Relaxed structures from a DFT study of these cases:
- an O vacancy with added 2 H near the interface of SiO2 on the polar faces of 4H-SiC
- an O vacancy near the interface of SiO2 on the polar faces of 4H-SiC

They can include metastable forms and reference structures, such as a clean host or a free molecule. Learned potentials proposed many of the starting structures, and made any amorphous part.

A periodic cell (C91H10O62Si120, charge +4), relaxed in r2SCAN:
283
Lattice="11.0972 0 0 -0.4268 11.089 0 -0.8096 0.6209 25.9901" pbc="T T T"
C 4.072 4.622 0.501
C 4.937 1.626 0.65
C 3.191 7.61 0.629
C 7.976 1.019 0.726
C 0.988 5.287 0.725
C 6.174 6.844 0.693
C 8.287 9.011 0.684
C 2.332 10.539 0.747
C 10.864 0.095 0.752
C 1.9 2.365 0.752
C 10.029 3.036 0.776
C 7.048 3.871 0.767
C 9.193 6.047 0.824
C 0.197 8.27 0.795
C 5.319 9.801 0.776
Si 3.634 2.886 1.232
Si 2.768 5.839 1.165
Si 6.611 2.157 1.333
Si 5.755 5.112 1.285
Si 7.867 7.304 1.345
Si 4.896 8.069 1.327
Si 1.91 8.8 1.334
Si 7.048 10.303 1.263
Si 1.475 0.643 1.366
Si 0.621 3.562 1.374
Si 8.75 4.298 1.388
Si -0.211 6.568 1.43
Si 9.996 9.481 1.363
Si 4.046 11.025 1.351
Si 9.647 1.347 1.485
C 2.766 5.824 3.123
C 6.611 2.13 3.227
C 3.634 2.881 3.161
C 5.745 5.091 3.19
C 7.891 7.301 3.231
C 4.896 8.052 3.214
C 1.921 8.785 3.227
C 7.05 10.29 3.187
C 4.05 11.016 3.235
C 1.485 0.648 3.252
C 9.618 1.368 3.324
C 0.635 3.59 3.258
C 8.751 4.334 3.263
C -0.206 6.552 3.287
C 10.015 9.501 3.25
Si 6.187 0.408 3.844
Si 3.2 1.159 3.84
Si 5.327 3.367 3.826
Si 2.356 4.107 3.809
Si 7.454 5.574 3.841
Si 4.465 6.321 3.81
Si 1.513 7.052 3.839
Si 6.608 8.551 3.825
Si 3.623 9.286 3.85
Si 0.227 1.875 3.905
Si 8.315 2.611 3.877
Si 10.461 4.823 3.88
Si 9.597 7.785 3.875
Si 0.635 10.006 3.863
Si 8.743 10.73 3.883
C 5.331 3.36 5.74
C 2.36 4.105 5.732
C 7.46 5.574 5.745
C 4.472 6.321 5.727
C 1.511 7.052 5.747
C 6.608 8.543 5.735
C 6.188 0.396 5.75
C 3.202 1.151 5.756
C 0.22 1.875 5.791
C 8.315 2.61 5.769
C 10.46 4.828 5.77
C 9.601 7.786 5.768
C 3.625 9.281 5.757
C 0.639 10.008 5.771
C 8.742 10.733 5.775
Si 5.748 5.09 6.344
Si 7.883 7.305 6.347
Si 1.5 0.646 6.383
Si 9.599 1.373 6.366
Si 6.604 2.117 6.355
Si 3.63 2.872 6.364
Si 0.658 3.607 6.363
Si 8.745 4.34 6.357
Si 2.781 5.823 6.364
Si -0.2 6.558 6.355
Si 4.903 8.044 6.352
Si 1.925 8.777 6.37
Si 10.029 9.51 6.38
Si 7.034 10.255 6.373
Si 4.054 11.004 6.366
C 5.747 5.09 8.25
C -0.195 6.561 8.248
C 7.881 7.308 8.242
C 1.5 0.648 8.296
C 9.6 1.37 8.258
C 6.602 2.108 8.262
C 3.633 2.865 8.287
C 0.663 3.606 8.26
C 8.749 4.337 8.256
C 2.779 5.82 8.283
C 4.906 8.039 8.269
C 1.927 8.776 8.283
C 10.032 9.514 8.285
C 7.034 10.256 8.288
C 4.054 10.998 8.289
Si 10.057 3.087 8.832
Si 7.013 3.841 8.822
Si 9.182 6.093 8.818
Si 7.897 0.895 8.882
Si 4.902 1.632 8.902
Si 1.929 2.38 8.903
Si 4.054 4.589 8.899
Si 1.07 5.327 8.889
Si 6.184 6.808 8.877
Si 3.207 7.544 8.899
Si 0.218 8.278 8.886
Si 8.32 9.019 8.879
Si 5.328 9.756 8.891
Si 2.35 10.5 8.893
Si -0.642 11.243 8.89
C 10.068 3.075 10.712
C 7.005 3.833 10.704
C 9.18 6.098 10.686
C 7.901 0.896 10.825
C 1.931 2.387 10.841
C 4.059 4.59 10.837
C 1.066 5.323 10.818
C 6.185 6.804 10.803
C 3.212 7.545 10.828
C 0.216 8.273 10.798
C 8.323 9.013 10.8
C 5.331 9.754 10.833
C 2.346 10.5 10.821
C -0.642 11.251 10.808
C 4.903 1.629 10.879
Si 8.758 4.337 11.101
Si 1.493 0.656 11.397
Si 9.615 1.406 11.423
Si 6.633 2.145 11.383
Si 0.62 3.605 11.426
Si 5.786 5.073 11.394
Si 2.772 5.822 11.431
Si -0.24 6.542 11.388
Si 7.902 7.271 11.387
Si 1.916 8.767 11.412
Si 10.039 9.517 11.384
Si 7.054 10.242 11.378
Si 4.044 10.97 11.41
Si 3.621 2.888 11.469
Si 4.915 8.025 11.455
C 8.753 4.319 12.838
C 1.508 0.653 13.3
C 5.831 5.054 13.319
C -0.271 6.515 13.316
C 7.917 7.247 13.308
C 1.9 8.773 13.31
C 10.035 9.534 13.269
C 7.06 10.231 13.327
C 9.609 1.428 13.422
C 0.579 3.606 13.4
C 2.784 5.834 13.354
C 4.93 8.019 13.44
C 6.655 2.15 13.457
C 3.61 2.905 13.512
C 4.051 10.955 13.492
Si 6.225 0.387 13.659
Si 7.663 5.421 13.817
Si 3.183 1.143 13.897
Si 8.416 2.858 13.886
Si 10.22 4.78 13.85
Si 4.532 6.262 13.912
Si 1.429 7.048 13.899
Si 9.611 7.794 13.866
Si 0.628 10.004 13.874
Si 8.772 10.761 13.922
Si 0.237 1.869 13.959
Si 5.374 3.394 13.983
Si 2.243 4.182 14.01
Si 6.673 8.477 13.983
Si 3.567 9.157 14.056
C 8.753 4.375 15.173
H 1.294 7.119 15.355
O 9.546 7.945 15.504
O 0.653 10.174 15.543
O 4.637 6.069 15.586
O 6.986 8.578 15.622
O 8.737 10.527 15.557
O 2.929 0.996 15.664
O 0.426 1.676 15.65
O 5.594 3.575 15.685
O 1.973 4.449 15.654
O 3.324 8.946 15.69
Si 8.498 9.016 16.137
Si 1.364 0.489 16.26
H 3.623 1.222 16.336
H 8.762 4.436 16.262
Si 5.17 4.901 16.521
H 10.245 2.001 16.889
H 6.789 2.484 16.968
Si 2.245 5.137 17.071
Si 3.073 8.238 17.135
O 2.489 6.706 17.151
O 3.776 4.311 17.408
O 9.75 1.617 17.627
O 4.588 1.713 17.617
O 7.082 1.917 17.718
O 6.118 5.318 17.734
O 8.763 9.025 17.708
O 4.543 8.082 17.781
O 5.737 10.457 17.845
O 1.164 11.511 17.833
O 2.127 9.133 18.1
Si 5.849 0.865 18.316
O 1.324 4.657 18.287
Si 8.641 2.276 18.53
Si 4.05 2.994 18.518
O 8.679 3.868 18.654
Si 5.488 9.004 18.677
O 8.88 6.559 18.799
Si 8.406 8.104 18.981
O 6.787 8.152 19.038
Si 1.515 10.364 18.979
O 2.665 2.686 19.2
O 5.2 3.616 19.428
Si 5.759 5.172 19.363
Si 8.62 5.199 19.632
Si 1.587 3.823 19.68
O 8.276 1.381 19.789
H 4.722 6.103 19.789
O 0.15 10.065 19.752
O 5.451 0.9 19.852
O 4.754 9.389 20.048
O 2.634 10.899 20.036
O 0.234 3.134 20.178
O 7.106 5.261 20.21
O 9.041 8.749 20.291
Si 4.156 10.78 20.604
O 2.292 4.698 20.838
O 9.661 5.018 20.823
Si -0.956 9.762 20.913
Si 8.695 1.187 21.382
Si -0.662 3.727 21.439
O 9.365 11.097 21.397
O 9.367 2.595 21.781
O 1.005 6.731 21.763
O -0.228 9.05 22.142
O 4.485 10.921 22.141
O 7.336 0.943 22.195
Si 1.616 5.304 22.221
O 0.387 4.252 22.55
Si 0.18 7.651 22.824
Si 5.63 11.584 23.117
O 9.948 6.808 23.226
O 2.56 5.55 23.483
O 5.272 1.623 23.901
O 8.873 4.434 24.073
O 1.156 7.896 24.08
O 4.038 3.69 24.192
O 6.137 10.59 24.245
O 2.641 1.545 24.345
O 9.801 2.016 24.292
O 5.097 5.962 24.303
O 3.957 8.157 24.256
O 6.698 8.217 24.263
O 2.408 10.091 24.314
O 8.694 10.386 24.304
O 0.011 11.2 24.322
Si 9.589 5.863 24.492
Si 3.687 5.175 24.614
Si 4.058 2.212 24.773
Si 5.343 7.487 24.817
Si 2.471 8.545 24.779
Si 7.321 9.647 24.822
Si 1.513 11.288 24.896
Si 9.649 11.608 24.884
Si 8.832 3.101 25.041
O 7.497 2.092 25.314
O -0.082 5.661 25.281
O 8.529 6.723 25.363
H 1.012 2.998 25.646
H 6.278 4.484 25.662
H -0.631 8.842 25.69
H 4.474 10.427 25.673

A periodic cell (C91H10O62Si120, charge +4), relaxed in r2SCAN:
283
Lattice="11.0972 0 0 -0.4268 11.089 0 -0.8096 0.6209 25.9901" pbc="T T T"
C 4.057 4.617 0.503
C 3.173 7.605 0.62
C 10.847 0.091 0.749
C 7.958 1.015 0.723
C 4.914 1.625 0.656
C 0.972 5.281 0.72
C 6.154 6.841 0.692
C 8.264 9.012 0.671
C 2.315 10.534 0.743
C 1.882 2.362 0.751
C 10.012 3.032 0.774
C 7.031 3.868 0.765
C 9.179 6.045 0.808
C 0.178 8.267 0.789
C 5.302 9.8 0.769
Si 3.614 2.884 1.236
Si 2.751 5.835 1.162
Si 6.593 2.155 1.331
Si 5.738 5.109 1.285
Si 7.85 7.302 1.333
Si 4.877 8.066 1.321
Si 1.891 8.795 1.328
Si 7.029 10.301 1.261
Si 4.027 11.021 1.349
Si 1.457 0.639 1.362
Si 0.603 3.559 1.372
Si 8.734 4.296 1.379
Si -0.228 6.564 1.423
Si 9.976 9.478 1.355
Si 9.629 1.343 1.482
C 2.748 5.823 3.121
C 1.466 0.646 3.249
C 6.593 2.128 3.225
C 3.615 2.88 3.163
C 5.727 5.09 3.189
C 7.874 7.299 3.223
C 4.877 8.051 3.209
C 1.902 8.783 3.222
C 9.995 9.499 3.244
C 7.031 10.289 3.184
C 4.031 11.014 3.233
C 9.6 1.367 3.322
C 0.616 3.588 3.256
C 8.733 4.334 3.256
C -0.224 6.55 3.281
Si 6.168 0.407 3.841
Si 3.181 1.157 3.838
Si 5.308 3.365 3.825
Si 2.336 4.107 3.808
Si 7.437 5.573 3.836
Si 4.447 6.32 3.806
Si 1.494 7.051 3.835
Si 6.59 8.548 3.819
Si 3.603 9.284 3.846
Si 0.209 1.874 3.902
Si 8.297 2.611 3.873
Si 10.442 4.823 3.876
Si 9.579 7.783 3.87
Si 0.615 10.004 3.859
Si 8.725 10.729 3.879
C 6.168 0.396 5.748
C 5.312 3.359 5.739
C 2.34 4.105 5.731
C 7.441 5.574 5.741
C 4.453 6.321 5.724
C 1.491 7.052 5.744
C 6.588 8.543 5.731
C 3.182 1.151 5.754
C 0.2 1.875 5.789
C 8.296 2.61 5.766
C 10.441 4.828 5.767
C 9.582 7.786 5.765
C 3.606 9.281 5.754
C 0.619 10.008 5.767
C 8.723 10.733 5.772
Si 5.729 5.09 6.34
Si 7.864 7.305 6.344
Si 4.883 8.044 6.349
Si 1.48 0.646 6.38
Si 9.579 1.373 6.364
Si 6.585 2.117 6.352
Si 3.61 2.873 6.361
Si 0.638 3.607 6.362
Si 8.726 4.341 6.353
Si 2.761 5.824 6.362
Si -0.219 6.558 6.353
Si 1.905 8.777 6.368
Si 10.009 9.509 6.378
Si 7.015 10.255 6.369
Si 4.035 11.004 6.362
C 5.726 5.091 8.247
C -0.215 6.562 8.248
C 7.861 7.31 8.24
C 1.479 0.649 8.294
C 9.579 1.371 8.257
C 6.582 2.109 8.26
C 3.612 2.867 8.286
C 0.643 3.608 8.259
C 8.729 4.338 8.254
C 2.758 5.822 8.281
C 4.885 8.041 8.267
C 1.906 8.777 8.282
C 10.012 9.515 8.283
C 7.015 10.258 8.286
C 4.033 10.999 8.286
Si 10.037 3.089 8.833
Si 6.994 3.842 8.817
Si 9.162 6.095 8.816
Si 7.878 0.897 8.879
Si 4.881 1.632 8.896
Si 1.906 2.381 8.9
Si 4.032 4.592 8.896
Si 1.05 5.329 8.891
Si 6.164 6.81 8.873
Si 3.186 7.545 8.898
Si 0.197 8.28 8.887
Si 8.3 9.021 8.877
Si 5.308 9.759 8.888
Si 2.329 10.501 8.892
Si -0.663 11.244 8.89
C 10.048 3.078 10.713
C 6.984 3.836 10.701
C 9.159 6.1 10.683
C 7.88 0.899 10.825
C 1.905 2.388 10.838
C 4.037 4.592 10.835
C 1.048 5.326 10.822
C 6.163 6.808 10.8
C 3.19 7.547 10.829
C 0.195 8.277 10.799
C 8.302 9.016 10.8
C 5.311 9.759 10.829
C 2.325 10.502 10.821
C -0.665 11.253 10.809
C 4.88 1.63 10.876
Si 8.739 4.339 11.102
Si 1.469 0.657 11.398
Si 9.594 1.41 11.429
Si 6.612 2.147 11.372
Si 0.599 3.61 11.433
Si 5.765 5.077 11.383
Si 2.753 5.825 11.441
Si -0.261 6.544 11.389
Si 7.882 7.273 11.386
Si 4.893 8.032 11.45
Si 1.895 8.77 11.415
Si 10.018 9.519 11.387
Si 7.033 10.246 11.378
Si 4.023 10.972 11.408
Si 3.593 2.888 11.455
C 8.731 4.32 12.838
C 1.482 0.656 13.3
C 5.811 5.061 13.315
C -0.294 6.518 13.311
C 7.894 7.249 13.305
C 1.878 8.777 13.314
C 10.012 9.538 13.274
C 7.039 10.238 13.328
C 9.583 1.433 13.428
C 0.559 3.613 13.407
C 2.772 5.839 13.373
C 4.911 8.032 13.422
C 6.627 2.156 13.469
C 3.577 2.904 13.498
C 4.028 10.955 13.5
Si 6.201 0.388 13.661
Si 7.649 5.424 13.821
Si 3.155 1.141 13.897
Si 8.394 2.867 13.9
Si 5.327 3.402 13.894
Si 10.197 4.784 13.855
Si 4.527 6.285 13.914
Si 1.404 7.051 13.905
Si 9.589 7.796 13.867
Si 0.606 10.008 13.88
Si 8.751 10.765 13.933
Si 0.212 1.875 13.966
Si 2.22 4.189 14.039
Si 6.651 8.482 13.976
Si 3.545 9.154 14.066
C 8.729 4.383 15.175
H 1.249 7.128 15.353
O 9.518 7.942 15.504
O 0.639 10.181 15.549
O 0.403 1.677 15.649
O 4.755 6.168 15.573
O 6.955 8.575 15.615
O 8.711 10.519 15.568
O 2.906 1.006 15.663
O 5.501 3.646 15.7
O 1.991 4.418 15.676
O 3.319 8.919 15.704
Si 8.466 9.005 16.141
Si 1.342 0.501 16.264
H 3.592 1.255 16.337
H 5.416 2.842 16.272
H 8.727 4.43 16.263
Si 5.122 5.055 16.641
H 10.297 1.974 17.02
Si 2.308 5.093 17.113
O 2.35 6.704 17.125
Si 2.998 8.194 17.136
O 4.74 1.724 17.456
O 3.824 4.538 17.453
O 7.24 1.723 17.597
O 8.702 8.988 17.716
O 1.596 0.429 17.836
O 9.899 1.565 17.799
O 6.209 5.338 17.768
O 5.753 10.32 17.802
O 4.444 8.008 17.852
Si 6.038 0.788 18.056
O 2.066 9.119 18.086
O 1.427 4.499 18.32
Si 8.589 2.167 18.477
O 8.651 3.779 18.599
O 8.912 6.496 18.747
Si 5.476 8.908 18.669
Si 4.391 2.408 18.985
O 6.755 8.035 19.03
Si 8.386 8.016 18.966
Si 1.439 10.334 18.958
O 2.875 2.544 19.349
Si 5.851 5.106 19.388
O 5.392 3.526 19.463
O 5.223 0.982 19.589
Si 8.689 5.105 19.562
Si 1.765 3.715 19.711
O 0.072 10.046 19.715
O 8.227 1.363 19.825
H 4.786 5.975 19.865
O 4.825 9.447 20.04
O 2.567 10.822 20.051
O 0.434 2.993 20.231
O 7.208 5.23 20.226
O 9.001 8.674 20.282
Si 4.09 10.762 20.559
O 9.807 4.918 20.684
O 2.401 4.66 20.862
Si 10.086 9.71 20.896
Si 8.71 1.185 21.378
Si -0.544 3.652 21.38
O 9.305 11.026 21.408
O 1.041 6.707 21.738
O 9.468 2.55 21.762
O 4.501 11.088 22.033
O -0.234 9.005 22.1
O 7.353 1.027 22.232
Si 1.661 5.283 22.203
O 0.435 4.234 22.53
Si 0.19 7.614 22.79
Si 5.643 11.633 23.108
O 9.961 6.766 23.195
O 2.565 5.563 23.491
O 5.258 1.609 23.942
O 8.853 4.428 24.075
O 1.147 7.889 24.057
O 4.019 3.681 24.19
O 3.946 8.15 24.249
O 6.105 10.549 24.167
O 2.622 1.538 24.343
O 9.793 2.014 24.294
O 5.093 5.95 24.311
O 6.689 8.199 24.269
O 2.396 10.085 24.304
O 8.667 10.391 24.3
O -0.008 11.184 24.32
Si 9.588 5.849 24.477
Si 3.678 5.168 24.619
Si 4.032 2.21 24.786
Si 5.329 7.478 24.817
Si 2.456 8.535 24.766
Si 7.296 9.644 24.804
Si 1.495 11.277 24.891
Si 9.633 11.604 24.88
Si 8.819 3.095 25.038
O 7.486 2.079 25.311
O -0.087 5.647 25.277
O 8.541 6.728 25.348
H 0.996 2.998 25.645
H 6.26 4.481 25.66
H -0.648 8.837 25.683
H 4.458 10.429 25.665

A periodic cell (C91H10O62Si120, charge +4), relaxed in r2SCAN:
283
Lattice="11.0972 0 0 -0.4268 11.089 0 -0.8096 0.6209 25.9901" pbc="T T T"
C 4.065 4.629 0.505
C 3.183 7.617 0.625
C 7.967 1.026 0.725
C 4.922 1.637 0.658
C 0.98 5.293 0.722
C 6.164 6.852 0.693
C 8.273 9.022 0.675
C 2.323 10.546 0.745
C 10.855 0.102 0.752
C 1.89 2.373 0.753
C 10.02 3.043 0.777
C 7.039 3.879 0.766
C 9.187 6.056 0.812
C 0.187 8.278 0.791
C 5.31 9.81 0.772
Si 3.622 2.896 1.237
Si 2.76 5.846 1.164
Si 6.602 2.166 1.331
Si 5.746 5.12 1.285
Si 7.858 7.312 1.336
Si 4.887 8.077 1.323
Si 1.9 8.806 1.33
Si 7.038 10.311 1.262
Si 1.465 0.65 1.363
Si 0.612 3.57 1.373
Si 8.742 4.307 1.381
Si -0.22 6.575 1.425
Si 9.985 9.488 1.357
Si 4.035 11.033 1.351
Si 9.638 1.354 1.484
C 2.756 5.833 3.122
C 6.602 2.139 3.225
C 3.623 2.89 3.164
C 5.735 5.1 3.189
C 7.882 7.31 3.225
C 4.885 8.062 3.211
C 1.91 8.793 3.224
C 10.004 9.509 3.247
C 7.04 10.299 3.185
C 4.039 11.024 3.234
C 1.474 0.656 3.25
C 9.608 1.377 3.324
C 0.625 3.599 3.257
C 8.741 4.344 3.258
C -0.216 6.561 3.283
Si 6.176 0.417 3.841
Si 3.189 1.167 3.839
Si 5.316 3.375 3.825
Si 2.345 4.117 3.809
Si 7.445 5.583 3.837
Si 4.455 6.33 3.807
Si 1.502 7.061 3.836
Si 6.598 8.559 3.82
Si 3.611 9.295 3.847
Si 0.217 1.884 3.903
Si 8.305 2.621 3.874
Si 10.45 4.833 3.877
Si 9.588 7.793 3.871
Si 0.623 10.014 3.86
Si 8.733 10.739 3.88
C 6.176 0.405 5.748
C 5.32 3.369 5.739
C 2.348 4.115 5.732
C 7.449 5.584 5.742
C 4.46 6.33 5.724
C 1.499 7.062 5.745
C 6.596 8.552 5.732
C 3.189 1.161 5.755
C 0.208 1.885 5.79
C 8.304 2.619 5.767
C 10.449 4.838 5.768
C 9.591 7.796 5.766
C 3.613 9.291 5.755
C 0.627 10.018 5.768
C 8.731 10.743 5.773
Si 5.736 5.099 6.339
Si 7.872 7.314 6.342
Si 4.89 8.053 6.347
Si 1.488 0.656 6.381
Si 9.587 1.383 6.364
Si 6.593 2.127 6.352
Si 3.618 2.882 6.362
Si 0.646 3.617 6.362
Si 8.734 4.35 6.353
Si 2.768 5.833 6.362
Si -0.211 6.567 6.353
Si 1.912 8.786 6.368
Si 10.018 9.519 6.377
Si 7.022 10.265 6.368
Si 4.042 11.014 6.362
C 5.733 5.099 8.245
C -0.207 6.572 8.249
C 7.869 7.319 8.239
C 1.487 0.658 8.295
C 9.587 1.38 8.258
C 6.589 2.117 8.259
C 3.619 2.876 8.285
C 0.65 3.617 8.26
C 8.737 4.347 8.253
C 2.765 5.831 8.28
C 4.891 8.05 8.265
C 1.913 8.787 8.282
C 10.02 9.525 8.284
C 7.022 10.267 8.286
C 4.04 11.009 8.286
Si 10.046 3.097 8.832
Si 7.001 3.85 8.816
Si 9.17 6.102 8.813
Si 7.884 0.907 8.879
Si 4.888 1.643 8.9
Si 1.915 2.39 8.903
Si 4.039 4.6 8.896
Si 1.059 5.337 8.892
Si 6.171 6.818 8.866
Si 3.191 7.553 8.894
Si 0.205 8.289 8.886
Si 8.308 9.03 8.873
Si 5.314 9.769 8.883
Si 2.336 10.511 8.891
Si -0.655 11.254 8.891
C 10.055 3.085 10.712
C 6.992 3.844 10.695
C 9.168 6.107 10.683
C 7.887 0.909 10.826
C 1.913 2.397 10.836
C 4.043 4.601 10.83
C 1.056 5.334 10.824
C 6.171 6.817 10.79
C 3.192 7.554 10.826
C 0.202 8.285 10.801
C 8.311 9.025 10.801
C 5.316 9.768 10.827
C 2.332 10.511 10.821
C -0.657 11.261 10.812
C 4.887 1.641 10.873
Si 8.743 4.343 11.098
Si 1.48 0.67 11.4
Si 9.601 1.418 11.427
Si 6.616 2.16 11.386
Si 0.607 3.616 11.434
Si 5.77 5.082 11.381
Si 2.764 5.831 11.444
Si -0.251 6.55 11.388
Si 7.889 7.278 11.365
Si 4.894 8.036 11.426
Si 1.902 8.78 11.415
Si 10.028 9.529 11.386
Si 7.038 10.258 11.36
Si 4.029 10.987 11.407
Si 3.601 2.899 11.471
C 8.74 4.326 12.834
C 1.492 0.667 13.301
C 5.817 5.065 13.284
C -0.286 6.524 13.313
C 7.901 7.257 13.306
C 1.884 8.786 13.315
C 10.021 9.544 13.284
C 7.04 10.246 13.339
C 9.589 1.438 13.437
C 6.633 2.169 13.438
C 0.564 3.621 13.405
C 2.783 5.849 13.378
C 4.905 8.034 13.413
C 3.586 2.917 13.48
C 4.033 10.968 13.497
Si 6.197 0.418 13.662
Si 7.636 5.409 13.81
Si 6.637 8.488 13.846
Si 3.166 1.168 13.905
Si 8.387 2.872 13.898
Si 10.2 4.786 13.857
Si 4.546 6.27 13.929
Si 1.416 7.057 13.91
Si 9.601 7.8 13.851
Si 0.623 10.026 13.883
Si 8.757 10.772 13.919
Si 0.223 1.885 13.97
Si 5.34 3.415 13.975
Si 2.231 4.192 14.04
Si 3.547 9.174 14.059
C 8.726 4.39 15.17
H 1.253 7.147 15.358
O 9.51 7.92 15.506
O 0.42 1.69 15.65
O 5.485 3.615 15.616
O 4.822 6.183 15.585
O 0.646 10.202 15.553
O 8.667 10.496 15.564
O 2.93 1.033 15.666
O 1.973 4.449 15.667
O 6.932 8.557 15.667
O 3.349 8.932 15.697
H 6.435 7.875 16.159
Si 8.584 9.025 16.197
Si 1.377 0.527 16.265
H 3.627 1.319 16.344
H 8.71 4.431 16.258
Si 5.154 4.899 16.542
H 10.278 2.008 17.021
Si 2.342 5.103 17.105
O 2.394 6.72 17.118
Si 3.033 8.207 17.135
O 3.832 4.512 17.417
O 4.625 1.63 17.515
O 7.186 1.754 17.637
O 9.836 1.55 17.746
O 6.214 5.288 17.695
O 1.595 0.432 17.84
O 4.501 8.053 17.825
O 8.745 8.983 17.759
O 5.771 10.343 17.846
Si 5.984 0.816 18.069
O 2.106 9.135 18.09
O 1.442 4.542 18.318
Si 8.559 2.173 18.475
O 8.671 3.783 18.608
Si 5.474 8.95 18.719
O 8.905 6.505 18.769
Si 4.336 2.399 18.984
Si 8.397 8.017 19.025
O 6.769 8.072 19.029
Si 1.457 10.344 18.963
Si 5.814 5.092 19.299
O 2.827 2.551 19.38
O 5.341 3.525 19.442
O 5.229 1.003 19.647
Si 8.651 5.103 19.573
Si 1.747 3.751 19.711
H 4.759 5.992 19.748
O 0.085 10.034 19.712
O 8.251 1.369 19.835
O 4.807 9.454 20.083
O 2.567 10.836 20.068
O 0.391 3.06 20.216
O 7.151 5.236 20.177
O 9.01 8.689 20.326
Si 4.091 10.795 20.586
O 9.737 4.946 20.732
O 2.391 4.681 20.87
Si -0.986 9.732 20.915
Si 8.722 1.199 21.386
Si -0.571 3.687 21.393
O 9.333 11.05 21.418
O 1.042 6.729 21.746
O 9.467 2.564 21.785
O -0.21 9.033 22.12
O 4.495 11.089 22.07
O 7.363 1.018 22.237
Si 1.657 5.302 22.209
O 0.422 4.263 22.536
Si 0.198 7.633 22.804
Si 6.079 0.556 23.12
O 9.963 6.792 23.205
O 2.563 5.578 23.497
O 5.277 1.635 23.949
O 8.861 4.442 24.079
O 1.154 7.897 24.073
O 4.016 3.694 24.192
O 6.112 10.567 24.189
O 2.636 1.545 24.343
O 9.808 2.028 24.302
O 5.097 5.962 24.313
O 3.955 8.162 24.253
O 6.697 8.213 24.269
O 2.403 10.094 24.307
O 8.676 10.403 24.303
O 0.001 11.196 24.323
Si 9.594 5.865 24.48
Si 3.681 5.182 24.619
Si 4.042 2.223 24.787
Si 5.338 7.489 24.818
Si 2.466 8.546 24.773
Si 7.305 9.655 24.81
Si 1.505 11.288 24.893
Si 9.642 11.616 24.883
Si 8.83 3.108 25.041
O 7.5 2.089 25.313
O -0.082 5.659 25.279
O 8.545 6.741 25.353
H 1.004 3.008 25.646
H 6.268 4.492 25.661
H -0.64 8.848 25.686
H 4.466 10.439 25.668
